Relaxed surfaces of Cs2MgGe (Cmcm)

Miller indices refer to the conventional cell with roughly a = 11.6 Å, b = 9.0 Å, c = 6.7 Å. A slab's termination, or an adsorbate's site, needn't be the most stable one. Unless it was free, the lattice is the bulk crystal's, which may come from another functional.

A (110) slab (8 Cs, 4 Ge and 4 Mg atoms), relaxed in r2SCAN:
16
Lattice="6.7237 0 0 0 7.3176 0 0 0 29.8475" pbc="T T F"
Cs 1.681 0.717 8.055
Cs 5.043 5.465 9.92
Ge 1.681 3.665 10.089
Mg 3.399 2.238 11.442
Mg 6.687 2.238 11.442
Cs 1.681 6.169 12.876
Ge 5.043 1.004 13.034
Cs 5.043 4.686 14.663
Cs 1.681 2.01 15.185
Ge 1.681 5.691 16.814
Cs 5.043 0.527 16.971
Mg 0.037 4.458 18.405
Mg 3.325 4.458 18.405
Ge 5.043 3.031 19.759
Cs 1.681 1.23 19.928
Cs 5.043 5.979 21.793

A (310) slab (12 Cs, 6 Ge and 6 Mg atoms), relaxed in r2SCAN with the first 8 atoms held:
24
Lattice="6.7237 0 0 0 14.2269 0 0 0 25.2026" pbc="T T F"
Ge 1.681 0.342 11.774
Cs 1.681 4.324 12.129
Cs 1.681 9.061 12.117
Mg 0 12.759 12.601
Mg 3.362 12.759 12.601
Cs 5.043 2.23 13.085
Cs 5.043 6.967 13.074
Ge 5.043 10.949 13.428
Cs 1.681 3.203 7.912
Cs 1.681 11.994 8.614
Ge 1.681 8.273 8.671
Mg 3.407 6.389 9.037
Mg 6.678 6.389 9.037
Cs 5.043 9.813 9.345
Cs 5.043 0.913 9.574
Ge 5.043 4.535 9.853
Ge 1.681 6.756 15.349
Cs 1.681 10.378 15.629
Cs 1.681 1.479 15.857
Mg 0.045 4.902 16.166
Mg 3.317 4.902 16.166
Ge 5.043 3.019 16.532
Cs 5.043 13.525 16.589
Cs 5.043 8.088 17.29
